Relaxed crystal structures

CuNiO(SO4) (C2/c), relaxed in r2SCAN+U:
{"group": "C2/c", "cell": {"a": 7.379, "b": 8.095, "c": 6.987, "beta": 123.57}, "sites": [["Ni", "4b", 0, 0.5, 0], ["Cu", "4c", 0.25, 0.25, 0], ["S", "4e", 0, 0.1501, 0.25], ["O", "8f", 0.1817, 0.0456, 0.4174], ["O", "8f", 0.0767, 0.2621, 0.1398], ["O", "4e", 0, 0.6309, 0.25]]}

NiFeO(PO4) (C2/c), relaxed in PBE+U:
{"group": "C2/c", "cell": {"a": 7.656, "b": 7.66, "c": 7.326, "beta": 122.41}, "sites": [["Ni", "4b", 0, 0.5, 0], ["Fe", "4c", 0.25, 0.25, 0], ["P", "4e", 0, 0.1265, 0.25], ["O", "8f", 0.1876, 0.0067, 0.3974], ["O", "8f", 0.0635, 0.2468, 0.125], ["O", "4e", 0, 0.6408, 0.25]]}
